Relaxed point defects in Mg3Si2Se6 (P-31c)

Each is one defect in a periodic cell, named by the atoms that it adds and removes. Nearby atoms may have rearranged, and its site needn't be the most stable one. Unless it was free, the lattice is the bulk crystal's, which may come from another functional.

One interstitial Mg atom (Mg19Se36Si12, charge +1, atomic moments summing to 0.3 μB), relaxed in r2SCAN+rVV10:
67
Lattice="9.7552 5.6322 0 0 11.2643 0 0 0 13.6162" pbc="T T T"
Mg 0.011 7.48 0.047
Mg 6.525 7.476 0.043
Si 3.308 5.62 1.144
Si 6.513 11.215 1.147
Si 9.753 5.636 1.155
Se 2.134 3.706 1.706
Se 5.503 5.566 1.704
Se 2.175 7.507 1.707
Se 8.682 7.549 1.724
Se 5.374 9.32 1.698
Se 2.247 11.232 1.721
Se 8.712 11.231 1.702
Se 5.426 13.166 1.724
Se 8.65 14.976 1.681
Mg 3.278 9.254 3.395
Mg 9.692 9.413 3.401
Mg 3.28 13.115 3.394
Mg 6.615 15.033 3.402
Se 1.142 1.895 5.076
Se 4.398 3.687 5.062
Se 1.048 5.583 5.078
Se 7.576 5.594 5.089
Se 4.363 7.511 5.109
Se 1.169 9.32 5.082
Se 7.633 9.342 5.086
Se 4.305 11.204 5.072
Se 7.635 13.191 5.096
Si 0.03 11.195 5.638
Si 6.548 11.262 5.625
Si 3.244 5.608 5.657
Mg 6.519 7.482 6.745
Mg 0.025 7.486 6.758
Mg 3.27 13.102 6.848
Mg -0.001 3.779 6.906
Mg 3.236 9.304 6.923
Mg 6.578 14.989 6.912
Si 3.276 5.596 7.945
Si 6.501 11.247 7.922
Si 0.024 11.259 7.931
Se 2.175 3.685 8.516
Se 5.477 5.617 8.515
Se 2.135 7.476 8.546
Se 8.645 7.514 8.5
Se 5.431 9.323 8.496
Se 2.217 11.237 8.534
Se 8.696 11.27 8.522
Se 5.399 13.145 8.529
Se 8.712 14.966 8.524
Mg 0.007 7.483 10.217
Mg 6.518 7.479 10.188
Mg 3.259 13.113 10.2
Se 1.129 1.877 11.888
Se 4.373 3.684 11.863
Se 1.061 5.62 11.903
Se 7.598 5.642 11.881
Se 4.4 7.464 11.894
Se 1.114 9.311 11.899
Se 7.583 9.322 11.865
Se 4.315 11.255 11.88
Se 7.637 13.134 11.904
Si 3.261 5.575 12.465
Si 0.038 11.23 12.479
Si 6.511 11.238 12.472
Mg 3.304 9.313 13.493
Mg 9.711 9.355 13.494
Mg 6.549 15.042 13.484
Mg 3.27 13.122 13.556

One interstitial Si atom (Mg18Se36Si13, charge +4), relaxed in r2SCAN+rVV10:
67
Lattice="9.7552 5.6322 0 0 11.2643 0 0 0 13.6162" pbc="T T T"
Mg 0.01 7.518 0.059
Si 3.349 5.631 1.176
Si 9.722 5.728 1.181
Si 6.457 11.193 1.186
Se 5.541 5.585 1.7
Se 2.17 7.502 1.711
Se 8.626 7.624 1.713
Se 5.345 9.303 1.705
Se 8.657 11.29 1.738
Se 8.69 15.03 1.694
Se 2.23 3.649 1.846
Se 2.235 11.367 1.855
Se 5.284 13.138 1.863
Si 3.248 1.879 3.387
Mg 3.264 9.222 3.391
Mg 9.615 9.464 3.389
Mg 6.65 15.092 3.384
Se 1.206 1.878 4.934
Se 4.279 3.634 4.915
Se 4.271 11.373 4.908
Se 7.564 9.381 5.044
Se 0.962 5.615 5.062
Se 7.596 5.626 5.075
Se 4.335 7.476 5.072
Se 1.183 9.301 5.073
Se 7.608 13.245 5.072
Si 3.151 5.605 5.593
Si 0.055 11.179 5.6
Si 6.538 11.332 5.593
Mg 6.501 7.493 6.718
Mg 0 7.507 6.776
Mg 3.25 13.129 6.886
Mg 3.148 9.238 6.973
Mg 9.682 9.538 6.965
Mg 6.681 14.991 6.974
Si 0.06 0.058 7.915
Si 3.268 5.547 7.909
Si 6.439 11.283 7.906
Se 8.639 7.556 8.447
Se 5.39 9.337 8.431
Se 2.127 3.68 8.501
Se 5.47 5.607 8.452
Se 2.117 7.411 8.527
Se 2.244 11.255 8.515
Se 8.621 11.336 8.538
Se 5.38 13.195 8.505
Se 8.782 15.016 8.524
Mg 6.499 7.509 10.14
Mg 3.25 1.877 10.198
Mg 0.002 7.51 10.252
Se 1.123 1.944 11.889
Se 4.38 3.691 11.878
Se 7.647 5.728 11.861
Se 4.387 7.418 11.865
Se 1.131 9.35 11.937
Se 7.496 9.398 11.856
Se 4.265 11.27 11.888
Se 1.026 5.635 11.95
Se 7.613 13.194 11.958
Si 3.233 5.551 12.478
Si 0.081 11.285 12.481
Si 6.45 11.315 12.486
Mg 6.581 3.921 13.41
Mg 3.361 9.248 13.421
Mg 9.585 9.37 13.428
Mg 3.257 1.883 13.509
Mg 6.506 7.51 13.613

One interstitial Si atom (Mg18Se36Si13, charge -2), loosely relaxed in r2SCAN+rVV10:
67
Lattice="9.7552 5.6322 0 0 11.2643 0 0 0 13.6162" pbc="T T T"
Mg 3.077 1.91 0.151
Mg 0.055 7.561 0.184
Si 6.449 11.331 1.09
Si 8.704 5.973 1.169
Si 3.51 5.53 1.447
Se 6.373 5.551 1.415
Se 8.554 8.186 1.407
Se 1.909 3.804 1.531
Se 5.332 9.434 1.635
Se 5.356 13.273 1.606
Se 2.302 7.526 1.682
Se 8.62 11.334 1.679
Se 2.287 11.15 1.905
Se 9.031 14.408 2.366
Si 0.195 10.824 2.828
Mg 6.635 14.944 3.318
Mg 0.051 3.819 3.362
Mg 3.298 9.25 3.418
Se 1.102 2.036 5.085
Se 4.406 3.704 5.073
Se 7.488 5.473 5.132
Se 1.079 5.625 5.082
Se 4.428 7.482 5.107
Se 7.663 9.353 5.082
Se 4.343 11.199 5.102
Si 0.072 11.185 5.198
Se 7.558 13.136 5.177
Se 1.357 9.201 5.288
Si 3.286 5.592 5.657
Si 6.517 11.21 5.704
Mg 6.572 7.436 6.685
Mg 0.025 7.471 6.745
Mg 3.253 13.126 6.678
Mg 0.011 3.743 6.86
Mg 3.335 9.371 6.936
Mg 6.508 14.962 6.907
Si 0.035 11.257 7.598
Si 3.269 5.608 7.961
Si 6.535 11.254 7.989
Se 8.652 7.475 8.38
Se 2.185 11.307 8.423
Se 8.753 14.98 8.408
Se 2.171 3.692 8.502
Se 5.461 5.606 8.541
Se 5.45 9.31 8.498
Se 2.164 7.496 8.556
Se 8.739 11.285 8.557
Se 5.362 13.123 8.561
Mg 6.478 7.532 10.121
Mg 3.12 1.825 10.194
Mg 0.042 7.637 10.222
Se 7.491 5.65 11.576
Se 7.543 9.482 11.673
Se 1.024 1.859 11.949
Se 4.148 3.723 11.86
Se 1.102 5.843 11.948
Se 4.334 7.572 11.896
Se 4.196 11.353 11.927
Se 7.638 13.193 11.888
Se 0.946 9.441 12.078
Si 6.431 11.32 12.408
Si 9.514 5.698 12.596
Si 3.287 5.678 12.721
Mg 6.334 3.73 13.218
Mg 9.749 9.595 13.298
Mg 6.448 7.727 13.483
Mg 3.189 9.388 13.592

One interstitial Si atom (Mg18Se36Si13, charge -4), loosely relaxed in r2SCAN+rVV10:
67
Lattice="9.7552 5.6322 0 0 11.2643 0 0 0 13.6162" pbc="T T T"
Mg 6.634 7.515 0.007
Mg 9.727 13.111 0.048
Mg 3.506 13.28 0.055
Si 6.709 11.135 0.291
Si 6 13.183 0.977
Si 3.263 5.734 1.113
Se 5.522 9.434 1.392
Se 8.771 11.066 1.399
Se 7.993 14.541 1.475
Se 8.781 7.598 1.627
Si 0.056 11.072 1.603
Se 2.42 11.349 1.61
Se 2.209 3.804 1.654
Se 5.458 5.624 1.654
Se 2.19 7.655 1.715
Se 5.059 12.802 2.938
Mg 9.681 9.396 3.297
Mg 3.539 9.722 3.304
Mg 6.378 14.92 3.461
Se 7.573 5.586 5.029
Se 1.227 9.386 5.035
Se 1.095 1.952 5.055
Se 1.038 5.651 5.06
Se 4.329 7.595 5.085
Se 4.358 3.823 5.213
Se 7.639 9.487 5.258
Se 7.557 13.169 5.407
Se 4.377 11.124 5.514
Si 0.038 11.248 5.559
Si 3.221 5.706 5.679
Si 6.559 11.273 6.335
Mg 6.534 7.526 6.672
Mg 0.02 7.553 6.76
Mg 3.261 13.143 6.77
Mg 9.742 9.428 6.873
Mg 3.291 9.342 6.997
Mg 6.5 14.99 6.964
Si 0.015 0.013 7.852
Si 3.236 5.658 7.965
Se 8.636 7.501 8.429
Se 2.135 3.727 8.474
Se 5.46 5.636 8.47
Se 2.167 11.29 8.537
Se 8.714 15.027 8.521
Se 2.17 7.569 8.576
Se 5.439 9.144 8.566
Se 8.926 11.358 8.577
Se 5.279 13.251 8.624
Si 6.564 11.244 8.826
Mg 3.176 1.845 10.228
Mg 6.532 7.396 10.174
Mg 0.059 7.592 10.23
Si 6.635 11.132 11.465
Se 4.255 3.923 11.564
Se 7.816 9.097 11.577
Se 7.709 13.245 11.681
Se 4.285 11.327 11.771
Se 1.06 5.717 11.853
Se 7.72 5.69 11.92
Se 4.43 7.575 11.863
Se 1.131 9.335 12.019
Se 1.239 1.801 12.06
Si 3.239 5.735 12.429
Si 0.093 11.198 12.86
Mg 6.303 3.963 13.128
Mg 0.094 3.688 13.434
Mg 3.343 9.474 13.49

One interstitial Si atom (Mg18Se36Si13, charge +1, atomic moments summing to 0.4 μB), loosely relaxed in r2SCAN+rVV10:
67
Lattice="9.7552 5.6322 0 0 11.2643 0 0 0 13.6162" pbc="T T T"
Mg 0.018 7.512 0.048
Mg 6.52 7.516 0.028
Si 3.31 5.71 1.059
Si 9.74 5.659 1.139
Si 6.538 11.255 1.136
Se 2.149 3.812 1.625
Se 5.493 5.607 1.676
Se 2.194 7.592 1.667
Se 8.68 7.576 1.707
Se 5.391 9.375 1.696
Se 8.736 11.24 1.718
Se 2.216 11.255 1.747
Se 5.464 13.219 1.66
Se 8.646 15.006 1.678
Si 3.128 1.9 3.427
Mg 0.019 3.74 3.387
Mg 3.281 9.304 3.407
Mg 6.58 15.02 3.386
Se 1.07 1.814 5.102
Se 4.387 3.664 5.058
Se 1.04 5.55 5.086
Se 7.543 5.529 5.131
Se 4.342 7.497 5.104
Se 1.151 9.274 5.104
Se 7.665 9.298 5.08
Se 7.581 13.13 5.101
Se 4.321 11.112 5.171
Si 3.237 5.584 5.64
Si 6.552 11.185 5.682
Si 9.742 16.748 5.705
Mg 6.512 7.458 6.742
Mg 3.26 13.042 6.836
Mg 9.754 13.078 6.759
Mg 3.251 9.27 6.945
Mg 9.752 9.381 6.916
Mg 6.565 14.936 6.931
Si 3.281 5.563 7.939
Si 0.016 11.201 7.988
Si 6.53 11.203 7.971
Se 2.184 3.646 8.497
Se 5.475 5.586 8.513
Se 2.131 7.437 8.528
Se 8.65 7.48 8.506
Se 5.447 9.283 8.523
Se 5.393 13.099 8.528
Se 2.217 11.2 8.565
Se 8.725 11.233 8.561
Se 8.691 14.911 8.567
Mg 0.027 7.481 10.223
Mg 6.545 7.484 10.183
Mg 3.26 13.116 10.205
Se 4.375 3.728 11.835
Se 4.417 7.541 11.819
Se 1.141 1.904 11.893
Se 1.067 5.669 11.885
Se 7.597 5.674 11.866
Se 1.128 9.347 11.896
Se 7.6 9.35 11.87
Se 4.319 11.299 11.9
Se 7.65 13.159 11.894
Si 3.286 5.647 12.397
Si 0.04 11.259 12.461
Si 6.528 11.265 12.457
Mg 6.546 3.804 13.467
Mg 3.324 9.355 13.48
Mg 9.734 9.404 13.487
Mg 3.28 1.917 13.577

One interstitial Si atom (Mg18Se36Si13, charge -1, atomic moments summing to 0.5 μB), relaxed in r2SCAN+rVV10:
67
Lattice="9.7552 5.6322 0 0 11.2643 0 0 0 13.6162" pbc="T T T"
Mg 0.037 7.547 0.131
Mg 3.131 1.866 0.154
Si 6.486 11.308 1.072
Si 3.414 5.607 1.202
Si 8.633 5.98 1.233
Se 6.162 5.549 1.454
Se 8.533 8.198 1.454
Se 2.072 3.796 1.622
Se 5.328 9.431 1.62
Se 5.397 13.244 1.605
Se 2.319 7.515 1.749
Se 8.671 11.325 1.666
Se 2.244 11.143 1.892
Se 8.991 14.427 2.283
Si 0.168 10.817 2.858
Mg 0.058 3.835 3.404
Mg 6.621 14.917 3.364
Mg 3.349 9.322 3.468
Se 1.102 2.027 5.085
Se 4.391 3.713 5.063
Se 7.482 5.474 5.13
Se 1.077 5.634 5.098
Se 4.432 7.485 5.106
Se 7.66 9.36 5.079
Se 4.341 11.223 5.105
Si 0.066 11.179 5.224
Se 7.572 13.139 5.178
Se 1.358 9.201 5.281
Si 3.284 5.601 5.672
Si 6.52 11.218 5.704
Mg 6.567 7.446 6.689
Mg 3.247 13.137 6.69
Mg 0.027 7.478 6.758
Mg 0.008 3.748 6.865
Mg 3.339 9.37 6.939
Mg 6.497 14.959 6.907
Si 0.034 11.254 7.616
Si 3.27 5.613 7.975
Si 6.537 11.258 7.989
Se 8.657 7.475 8.383
Se 2.185 11.3 8.427
Se 8.738 14.988 8.416
Se 2.164 3.698 8.511
Se 5.466 5.604 8.545
Se 5.45 9.319 8.505
Se 2.166 7.505 8.568
Se 8.741 11.286 8.563
Se 5.358 13.122 8.559
Mg 6.52 7.53 10.088
Mg 3.111 1.81 10.176
Mg 0.028 7.645 10.189
Se 7.472 5.659 11.63
Se 7.573 9.46 11.679
Se 4.189 3.704 11.822
Se 4.328 7.608 11.836
Se 1.1 5.807 11.902
Se 4.212 11.347 11.923
Se 7.646 13.181 11.873
Se 1.038 1.838 12.03
Se 0.942 9.443 12.102
Si 6.452 11.299 12.391
Si 3.306 5.682 12.503
Si 9.49 5.686 12.659
Mg 6.36 3.704 13.25
Mg 0.026 3.936 13.339
Mg 6.447 7.734 13.462
Mg 3.18 9.412 13.592

One interstitial Si atom (Mg18Se36Si13, charge -3, atomic moments summing to 0.4 μB), loosely relaxed in r2SCAN+rVV10:
67
Lattice="9.7552 5.6322 0 0 11.2643 0 0 0 13.6162" pbc="T T T"
Mg 3.355 13.187 0.037
Mg 9.745 13.132 0.061
Si 6.599 11.137 0.322
Si 5.861 13.15 1.032
Si 3.273 5.689 1.125
Si 0.034 11.254 1.174
Se 5.455 9.406 1.41
Se 8.692 11.133 1.441
Se 8.579 15.019 1.647
Se 2.149 3.782 1.656
Se 5.474 5.63 1.712
Se 2.204 7.609 1.722
Se 8.7 7.563 1.677
Se 2.249 11.252 1.689
Se 4.835 12.771 2.935
Mg 9.708 9.454 3.337
Mg 6.395 14.839 3.338
Mg 3.514 9.618 3.387
Se 7.586 5.589 5.03
Se 1.212 9.391 5.041
Se 1.11 1.952 5.061
Se 1.053 5.653 5.07
Se 4.343 7.596 5.107
Se 4.393 3.828 5.194
Se 7.66 9.47 5.256
Se 7.541 13.155 5.335
Se 4.373 11.1 5.53
Si 0.04 11.263 5.594
Si 3.243 5.696 5.679
Si 6.562 11.257 6.314
Mg 6.557 7.517 6.684
Mg 0.009 7.552 6.734
Mg 3.282 13.149 6.766
Mg 0.008 3.779 6.883
Mg 6.53 15.01 6.913
Mg 3.283 9.338 7.023
Si 0.036 11.277 7.883
Si 3.258 5.659 7.965
Se 2.165 3.733 8.497
Se 5.474 5.618 8.491
Se 8.654 7.503 8.455
Se 8.721 15.013 8.502
Se 2.162 7.555 8.567
Se 5.448 9.165 8.58
Se 2.189 11.295 8.554
Se 8.92 11.346 8.584
Se 5.329 13.259 8.611
Si 6.574 11.251 8.828
Mg 6.52 7.416 10.145
Mg 3.26 1.896 10.203
Mg 0.048 7.564 10.217
Si 6.6 11.146 11.505
Se 7.762 9.09 11.642
Se 4.35 3.806 11.775
Se 7.653 5.645 11.824
Se 4.411 7.522 11.849
Se 4.222 11.29 11.76
Se 7.761 13.244 11.771
Se 1.196 1.899 11.928
Se 1.085 5.701 11.873
Se 1.156 9.359 11.911
Si 3.269 5.662 12.447
Si 0.077 11.262 12.492
Mg 0.043 3.753 13.449
Mg 6.54 3.937 13.375
Mg 3.314 9.408 13.478
Mg 6.555 7.513 13.584

One interstitial Se atom (Mg18Se37Si12, charge +2), relaxed in r2SCAN+rVV10:
67
Lattice="9.7552 5.6322 0 0 11.2643 0 0 0 13.6162" pbc="T T T"
Mg 3.221 9.418 0.022
Mg 9.724 13.153 0.09
Mg 6.408 7.543 0.177
Mg 9.578 9.525 0.156
Mg 3.406 13.132 0.36
Si 3.203 5.642 1.179
Si 6.519 11.298 1.254
Si 0.105 0.28 1.526
Se 8.702 15.228 1.496
Se 5.419 5.577 1.693
Se 2.132 7.581 1.711
Se 2.091 3.753 1.789
Se 5.378 9.401 1.8
Se 5.525 13.248 1.846
Se 8.701 11.337 1.866
Se 2.296 11.212 2.024
Se 8.448 7.55 2.161
Mg 6.656 15.095 3.43
Mg 0.038 3.762 3.5
Mg 3.277 9.294 3.483
Se 4.386 7.484 5.014
Se 1.146 9.261 5.046
Se 1.191 1.881 5.111
Se 4.486 3.701 5.081
Se 1.123 5.603 5.081
Se 4.405 11.187 5.105
Se 7.668 13.171 5.149
Se 7.634 5.586 5.175
Se 7.721 9.34 5.21
Si 3.325 5.565 5.636
Si 0.117 11.202 5.591
Si 6.585 11.249 5.715
Mg 6.391 7.52 6.64
Mg 3.393 13.091 6.696
Mg 0.064 7.43 6.776
Mg 3.324 9.295 6.823
Mg 0.155 3.785 6.85
Mg 6.573 14.973 6.907
Si 3.343 5.629 7.924
Si 0.222 11.066 7.851
Si 6.595 11.239 8.003
Se 8.856 7.39 8.441
Se 2.304 3.68 8.465
Se 5.546 5.672 8.498
Se 2.192 7.483 8.526
Se 5.504 9.293 8.503
Se 2.382 11.17 8.457
Se 8.79 11.181 8.596
Se 5.481 13.131 8.584
Se 8.752 14.934 8.552
Mg 3.326 13.093 10.134
Mg 0.034 7.431 10.22
Mg 6.292 7.541 10.28
Se 0.302 1.938 10.493
Si 9.566 5.666 11.689
Se 1.044 9.415 11.775
Se 7.337 5.674 11.892
Se 7.599 13.165 11.949
Se 4.163 3.616 11.963
Se 0.954 5.611 11.968
Se 4.239 7.524 11.953
Se 7.485 9.338 12.029
Se 4.223 11.346 12.053
Si 3.159 5.589 12.511
Si 6.455 11.297 12.575
Se 0.846 1.464 13.189
Mg 6.402 3.739 13.517

One interstitial Se atom (Mg18Se37Si12, charge +4), relaxed in r2SCAN+rVV10:
67
Lattice="9.7552 5.6322 0 0 11.2643 0 0 0 13.6162" pbc="T T T"
Mg 0.004 7.524 0.032
Si 3.335 5.671 1.135
Si 9.694 5.703 1.139
Si 6.497 11.176 1.15
Se 2.179 3.726 1.724
Se 5.519 5.6 1.683
Se 2.161 7.53 1.691
Se 8.644 7.608 1.709
Se 5.353 9.319 1.705
Se 2.208 11.259 1.748
Se 8.688 11.27 1.716
Se 8.655 15.019 1.67
Se 5.389 13.164 1.752
Mg 6.637 3.831 3.383
Mg 3.248 9.23 3.396
Mg 9.643 9.447 3.386
Se 3.277 13.123 3.384
Se 4.344 3.714 5.018
Se 4.313 11.281 5.024
Se 1.108 1.88 5.055
Se 0.982 5.603 5.066
Se 7.565 5.61 5.095
Se 4.336 7.513 5.095
Se 1.164 9.306 5.088
Se 7.592 9.36 5.057
Se 7.613 13.232 5.079
Si 3.161 5.646 5.629
Si 0.012 11.16 5.643
Si 6.581 11.306 5.622
Mg 6.505 7.488 6.743
Mg 9.75 13.127 6.784
Mg 3.244 13.122 6.901
Mg 3.147 9.238 6.996
Mg 9.698 9.507 6.963
Mg 6.652 14.983 6.982
Si 3.27 5.565 7.946
Si 6.452 11.267 7.937
Si 0.04 0.027 7.952
Se 2.136 3.689 8.518
Se 5.468 5.605 8.488
Se 8.646 7.549 8.47
Se 5.395 9.328 8.459
Se 2.23 11.242 8.537
Se 8.636 11.315 8.546
Se 5.385 13.177 8.52
Se 8.75 14.992 8.546
Se 2.108 7.423 8.55
Mg 6.5 7.518 10.144
Mg 3.248 1.876 10.197
Mg 9.751 13.144 10.249
Se 7.623 5.718 11.831
Se 4.384 7.459 11.849
Se 7.52 9.388 11.844
Se 1.113 1.941 11.873
Se 4.375 3.721 11.85
Se 1.026 5.653 11.919
Se 1.131 9.361 11.909
Se 4.282 11.282 11.879
Se 7.605 13.201 11.931
Si 3.233 5.588 12.438
Si 0.056 11.284 12.447
Si 6.471 11.306 12.457
Mg 6.565 3.921 13.396
Mg 3.345 9.286 13.427
Mg 9.613 9.382 13.428
Mg 3.258 1.905 13.487
Mg 6.506 7.518 13.603

One interstitial Se atom (Mg18Se37Si12, charge -2), loosely relaxed in r2SCAN+rVV10:
67
Lattice="9.7552 5.6322 0 0 11.2643 0 0 0 13.6162" pbc="T T T"
Mg 6.513 7.498 0.027
Mg 9.749 13.113 0.116
Se 2.501 11.062 1.056
Si 6.53 11.208 1.091
Si 3.253 5.604 1.159
Si 0.094 11.273 1.286
Se 8.623 7.63 1.528
Se 2.157 3.676 1.688
Se 5.46 5.573 1.696
Se 2.202 7.549 1.66
Se 5.399 9.326 1.675
Se 8.723 11.184 1.708
Se 5.454 13.148 1.677
Se 8.604 14.974 1.669
Mg 2.947 9.695 3.33
Se 0.966 11.71 3.422
Mg 6.514 15.011 3.404
Mg 0.135 3.415 3.492
Se 4.363 3.783 5.127
Se 7.503 5.588 5.118
Se 1.022 5.654 5.124
Se 4.299 7.587 5.111
Se 4.233 11.296 5.118
Se 7.539 13.183 5.128
Se 7.641 9.413 5.174
Se 1.121 9.187 5.322
Si 0.028 0.015 5.507
Se 0.987 2.28 5.707
Si 3.211 5.68 5.717
Si 6.444 11.269 5.664
Mg 6.475 7.514 6.691
Mg 3.256 1.953 6.82
Mg 9.722 13.111 6.824
Mg 6.498 3.794 6.873
Mg 3.221 9.371 6.91
Mg 9.649 9.571 7.16
Si 9.733 5.65 7.839
Si 3.237 5.668 8.024
Si 6.417 11.294 7.963
Se 5.452 5.669 8.528
Se 8.559 7.502 8.527
Se 5.402 9.341 8.521
Se 2.164 11.28 8.535
Se 5.338 13.211 8.542
Se 8.646 15.008 8.518
Se 2.115 7.545 8.627
Se 8.595 11.358 8.649
Se 2.161 3.811 8.716
Mg 3.2 1.849 10.206
Mg 6.562 7.445 10.194
Mg 9.72 13.232 10.231
Se 4.397 11.235 11.681
Se 4.416 7.41 11.825
Se 7.613 9.322 11.817
Se 1.095 1.87 11.866
Se 4.378 3.681 11.868
Se 7.567 5.625 11.904
Se 1.048 5.653 11.906
Se 1.041 9.304 11.876
Se 7.649 13.148 11.913
Si 6.528 11.23 12.401
Si 3.245 5.56 12.474
Si 0.003 11.23 12.569
Mg 3.355 9.222 13.27
Mg 0.002 3.743 13.511
Mg 6.544 14.998 13.549
Mg 3.333 13.162 13.562

One interstitial Se atom (Mg18Se37Si12, charge +1, atomic moments summing to 0.6 μB), relaxed in r2SCAN+rVV10:
67
Lattice="9.7552 5.6322 0 0 11.2643 0 0 0 13.6162" pbc="T T T"
Mg 3.244 9.399 0.007
Mg 9.628 9.553 0.099
Mg 9.75 13.186 0.083
Mg 6.475 7.529 0.162
Mg 3.376 13.121 0.344
Si 3.227 5.645 1.166
Si 6.529 11.293 1.235
Se 8.69 15.195 1.534
Si 0.104 0.245 1.637
Se 5.443 5.574 1.684
Se 2.161 7.579 1.713
Se 2.103 3.766 1.786
Se 5.398 9.393 1.782
Se 8.718 11.332 1.83
Se 5.52 13.24 1.811
Se 2.318 11.177 2.087
Se 8.421 7.511 2.26
Mg 6.639 15.051 3.42
Mg 0.029 3.77 3.497
Mg 3.296 9.272 3.511
Se 1.136 1.881 5.121
Se 4.447 3.697 5.074
Se 7.591 5.54 5.135
Se 1.093 5.602 5.096
Se 4.394 7.484 5.052
Se 1.13 9.268 5.067
Se 4.378 11.202 5.1
Se 7.636 13.171 5.148
Se 7.68 9.366 5.157
Si 3.3 5.57 5.634
Si 0.062 11.195 5.612
Si 6.556 11.252 5.711
Mg 6.477 7.481 6.663
Mg 3.334 13.087 6.694
Mg 0.038 7.455 6.776
Mg 3.297 9.303 6.831
Mg 0.064 3.736 6.882
Mg 6.539 14.976 6.907
Si 3.316 5.623 7.918
Si 0.09 11.161 7.879
Si 6.566 11.242 7.998
Se 2.266 3.685 8.444
Se 8.615 7.42 8.372
Se 2.303 11.172 8.401
Se 5.503 5.635 8.511
Se 2.172 7.484 8.521
Se 5.469 9.307 8.505
Se 8.716 14.94 8.547
Se 8.763 11.211 8.59
Se 5.434 13.129 8.573
Mg 3.296 13.041 10.137
Mg 0.039 7.474 10.208
Mg 6.434 7.52 10.196
Se 0.659 1.966 10.57
Si 9.701 5.742 11.693
Se 1.08 9.416 11.802
Se 7.451 5.7 11.851
Se 4.33 7.51 11.938
Se 7.616 13.16 11.944
Se 4.189 3.619 11.968
Se 0.991 5.654 11.951
Se 7.541 9.34 12.006
Se 4.241 11.333 12.046
Si 3.203 5.605 12.496
Si 6.478 11.283 12.557
Se 0.784 1.432 13.347
Mg 6.439 3.771 13.484

One interstitial Se atom (Mg18Se37Si12, charge +3, atomic moments summing to 0.7 μB), relaxed in r2SCAN+rVV10:
67
Lattice="9.7552 5.6322 0 0 11.2643 0 0 0 13.6162" pbc="T T T"
Mg 6.491 7.546 0.004
Mg 9.738 13.195 0.028
Si 3.279 5.735 1.064
Si 9.659 5.732 1.152
Si 6.47 11.255 1.156
Se 2.031 3.88 1.562
Se 2.162 7.624 1.645
Se 5.462 5.621 1.67
Se 8.623 7.64 1.723
Se 5.351 9.37 1.696
Se 8.658 11.333 1.73
Se 5.321 13.201 1.749
Se 8.61 15.049 1.669
Se 2.171 11.277 1.771
Mg 3.306 9.242 3.421
Mg 9.666 9.492 3.359
Se 3.119 13.06 3.383
Mg 6.573 15.055 3.381
Se 1.114 1.83 5.043
Se 4.33 3.635 5.009
Se 1.012 5.571 5.08
Se 7.569 5.555 5.091
Se 4.372 7.442 5.069
Se 1.177 9.262 5.064
Se 7.672 9.317 5.111
Se 7.581 13.163 5.102
Se 4.354 11.066 5.21
Si 3.203 5.582 5.621
Si 0.021 11.101 5.63
Si 6.584 11.218 5.702
Mg 6.519 7.452 6.742
Mg 0.003 7.467 6.77
Mg 3.306 13.032 6.876
Mg 3.249 9.235 6.961
Mg 9.72 9.498 6.981
Mg 6.622 14.929 6.967
Si 3.29 5.547 7.929
Si 0.066 11.257 7.938
Si 6.523 11.226 7.999
Se 2.174 3.647 8.483
Se 5.487 5.578 8.486
Se 2.14 7.422 8.509
Se 8.673 7.509 8.464
Se 5.447 9.29 8.517
Se 8.745 14.97 8.525
Se 2.242 11.203 8.555
Se 8.704 11.293 8.61
Se 5.41 13.127 8.554
Mg 3.236 1.873 10.197
Mg 6.556 7.508 10.154
Mg 0.024 7.559 10.234
Se 4.349 3.771 11.816
Se 4.402 7.526 11.793
Se 1.095 1.972 11.864
Se 1.022 5.719 11.871
Se 7.606 5.732 11.856
Se 1.117 9.403 11.91
Se 7.53 9.417 11.875
Se 4.263 11.338 11.915
Se 7.593 13.23 11.921
Si 3.238 5.668 12.384
Si 0.044 0.056 12.46
Si 6.465 11.336 12.469
Mg 6.509 3.918 13.416
Mg 3.354 9.316 13.409
Mg 9.646 9.469 13.44
Mg 3.222 2 13.515

One interstitial Se atom (Mg18Se37Si12, charge -1, atomic moments summing to 0.6 μB), relaxed in r2SCAN+rVV10:
67
Lattice="9.7552 5.6322 0 0 11.2643 0 0 0 13.6162" pbc="T T T"
Mg 6.514 7.496 0.031
Mg 9.753 13.152 0.103
Si 3.261 5.59 1.148
Si 6.514 11.23 1.117
Se 2.452 11.027 1.158
Si 0.057 0.063 1.279
Se 8.622 7.66 1.586
Se 2.135 3.69 1.711
Se 5.464 5.576 1.699
Se 2.2 7.528 1.669
Se 5.403 9.327 1.688
Se 8.717 11.229 1.711
Se 5.439 13.162 1.7
Se 8.631 15.016 1.709
Mg 3.133 9.485 3.374
Mg 6.516 15.009 3.408
Mg 0.026 3.711 3.46
Se 1.122 11.774 3.452
Se 4.365 3.774 5.111
Se 7.541 5.581 5.08
Se 1.012 5.662 5.134
Se 4.329 7.559 5.099
Se 4.232 11.272 5.106
Se 7.546 13.18 5.131
Se 7.613 9.421 5.152
Se 1.142 9.143 5.273
Si 0.053 11.199 5.494
Se 0.958 2.27 5.555
Si 3.216 5.661 5.699
Si 6.434 11.28 5.678
Mg 6.501 7.496 6.695
Mg 3.244 1.939 6.78
Mg 9.717 13.109 6.835
Mg 6.497 3.776 6.869
Mg 3.232 9.351 6.914
Mg 9.613 9.562 7.103
Si 9.753 5.633 7.825
Si 3.241 5.644 8.002
Si 6.417 11.286 7.975
Se 5.457 5.652 8.518
Se 8.583 7.489 8.497
Se 5.405 9.326 8.525
Se 2.177 11.283 8.507
Se 5.328 13.196 8.545
Se 8.652 15.003 8.505
Se 2.144 3.764 8.626
Se 2.119 7.517 8.613
Se 8.598 11.343 8.648
Mg 3.192 1.848 10.204
Mg 6.563 7.457 10.182
Mg 9.726 13.225 10.239
Se 4.412 7.414 11.825
Se 7.592 9.334 11.842
Se 4.344 11.252 11.778
Se 1.1 1.883 11.886
Se 4.358 3.676 11.868
Se 7.557 5.639 11.907
Se 1.039 5.665 11.904
Se 1.038 9.33 11.889
Se 7.635 13.155 11.925
Si 6.508 11.24 12.43
Si 3.24 5.562 12.464
Si 9.745 16.887 12.564
Mg 3.336 9.184 13.314
Mg 9.753 9.392 13.511
Mg 3.308 13.165 13.601
Mg 6.533 15.011 13.554
